Relaxed surfaces of Ti3Ta2C4 (C2/m)

Miller indices refer to the conventional cell with roughly a = 10.2 Å, b = 3.1 Å, c = 7.5 Å, beta = 119.4°. A slab's termination, or an adsorbate's site, needn't be the most stable one. Unless it was free, the lattice is the bulk crystal's, which may come from another functional.

A (31-2) slab with C2Ta2Ti3 beyond the crystal's formula (C38Ta20Ti30), relaxed in r2SCAN:
88
Lattice="6.9663 0 0 0.283 13.6018 0 0 0 23.9883" pbc="T T F"
C 2.092 0.682 7.508
C 0.8 4.722 7.484
C 4.983 6.101 7.492
C 2.239 7.478 7.517
C 6.384 8.881 7.541
C 0.956 11.55 7.493
C 5.129 12.95 7.454
Ti 5.779 4.183 7.63
Ti 5.928 10.958 7.586
Ta 4.116 1.317 7.69
Ti 1.392 2.711 7.725
Ta 2.856 5.48 7.691
Ti 7.088 6.792 7.686
Ta 4.363 8.108 7.7
Ti 1.435 9.459 7.698
Ta 3.033 12.272 7.699
Ti 0.297 13.522 7.676
Ti 0.833 4.78 9.698
Ti 0.981 11.585 9.69
Ti 2.04 0.668 9.832
C 4.168 1.353 9.777
C 1.386 2.734 9.817
C 2.881 5.407 9.769
Ta 4.979 6.099 9.801
C 7.087 6.785 9.784
Ti 2.188 7.464 9.824
C 4.309 8.148 9.78
Ta 6.441 8.815 9.823
C 1.539 9.529 9.795
C 3.026 12.207 9.772
Ta 5.124 12.921 9.786
C 7.226 13.585 9.772
Ta 6.296 2.033 9.857
Ti 3.395 3.313 9.903
Ti 3.541 10.124 9.892
Ti 2.938 5.466 11.862
Ti 3.086 12.264 11.85
C 2.058 0.645 11.996
Ti 4.149 1.33 11.994
C 6.239 2.015 11.993
Ta 1.409 2.684 12.016
C 3.486 3.399 12.01
C 4.95 6.062 11.994
Ta 7.034 6.78 11.988
C 2.202 7.45 11.986
Ti 4.29 8.131 11.994
C 6.378 8.812 12.002
Ta 1.547 9.482 12.001
C 3.63 10.2 11.994
C 5.095 12.863 11.978
Ta 7.172 13.578 11.972
Ti 5.494 3.998 12.138
Ti 5.643 10.796 12.126
Ta 2.002 0.627 14.131
Ti 5.039 6.139 14.096
Ti 5.186 12.95 14.085
C 4.13 1.307 14.212
Ti 6.257 1.992 14.156
C 1.354 2.677 14.216
Ta 3.456 3.341 14.202
C 5.555 4.055 14.217
C 7.042 6.734 14.193
Ta 2.139 7.447 14.166
C 4.272 8.114 14.208
Ti 6.393 8.798 14.165
C 1.494 9.477 14.204
Ta 3.601 10.163 14.187
C 5.7 10.856 14.219
C 7.194 13.528 14.171
Ti 0.633 4.677 14.298
Ti 0.781 11.483 14.291
Ta 4.181 1.344 16.299
Ti 1.317 2.74 16.312
Ta 5.547 3.99 16.29
Ti 0.179 6.803 16.29
Ta 4.218 8.154 16.288
Ti 1.492 9.47 16.302
Ta 5.724 10.782 16.297
Ti 7.188 13.551 16.264
Ti 2.652 5.304 16.402
C 2.196 7.382 16.448
Ti 2.802 12.079 16.358
C 6.205 1.978 16.48
C 3.451 3.313 16.534
C 0.658 4.712 16.495
C 6.341 8.784 16.471
C 3.598 10.162 16.496
C 0.815 11.54 16.504

A (31-2) slab with C2Ta2Ti3 beyond the crystal's formula (C18Ta10Ti15), relaxed in r2SCAN:
43
Lattice="6.8024 0 0 -0.1449 6.9648 0 0 0 23.9883" pbc="T T F"
C 2.056 0.693 7.496
C 6.082 2.07 7.507
C 0.567 4.86 7.46
Ti 2.504 5.657 7.639
Ti 0.09 0.013 7.679
Ti 4.064 1.329 7.727
Ta 1.283 2.769 7.698
Ta 5.413 4.083 7.689
Ti 2.008 0.734 9.704
C 4.044 1.33 9.815
Ti 6.096 2.027 9.831
C 1.341 2.766 9.778
C 5.365 4.135 9.774
Ta 0.585 4.855 9.788
C -0.131 6.94 9.777
Ti 3.418 3.33 9.899
Ta 4.641 6.249 9.856
Ti 1.281 2.827 11.857
Ta 4.092 1.354 12.012
C 6.114 2.044 11.998
C 3.333 3.416 12.006
Ti 5.386 4.12 11.994
C 0.637 4.824 11.982
C 4.658 6.197 11.991
Ta -0.122 6.886 11.976
Ti 2.689 5.413 12.131
Ta 6.131 1.991 14.132
Ti 0.552 4.91 14.09
C 4.101 1.3 14.211
Ta 3.384 3.386 14.2
C 5.407 4.105 14.215
C 2.629 5.474 14.211
Ti 4.676 6.213 14.157
C -0.074 6.91 14.173
Ti 2.107 0.541 14.284
Ti 4.025 1.263 16.309
Ti 1.466 2.584 16.349
Ta 5.359 4.158 16.3
Ta 2.687 5.471 16.29
Ti -0.094 6.912 16.262
C 2.058 0.583 16.493
C 3.403 3.38 16.529
C 4.69 6.17 16.481
